Relaxed point defects in Cs5GdO4 (P-1)

Each is one defect in a periodic cell, named by the atoms that it adds and removes. Nearby atoms may have rearranged, and its site needn't be the most stable one. Unless it was free, the lattice is the bulk crystal's, which may come from another functional.

One interstitial O atom (Cs10Gd2O9, net moment 14 μB), relaxed in r2SCAN with the lattice free:
21
Lattice="7.1458 -0.0217 -0.0131 2.6445 7.4275 -0.0598 -0.2903 16.382 10.5482" pbc="T T T"
Cs 6.733 4.18 0.785
Cs 8.097 7.677 0.841
O 2.248 5.079 1.483
O 5.244 6.98 1.467
Gd 3.936 5.477 2.785
O 5.961 6.815 2.767
Cs 5.007 9.583 2.755
O 7.454 10.942 3.037
Cs 3.053 12.434 4.374
Cs 1.655 8.774 4.554
O 5.748 13.599 4.61
Cs 7.86 14.917 5.819
O 3.725 10.006 5.993
Cs 6.501 11.245 6.242
O 1.98 12.808 7.465
Cs 4.484 14.228 7.745
Gd 5.582 18.29 7.797
O 4.104 16.94 8.684
O 7.263 18.741 9.119
Cs 1.444 16.189 9.446
Cs 2.808 19.721 9.789
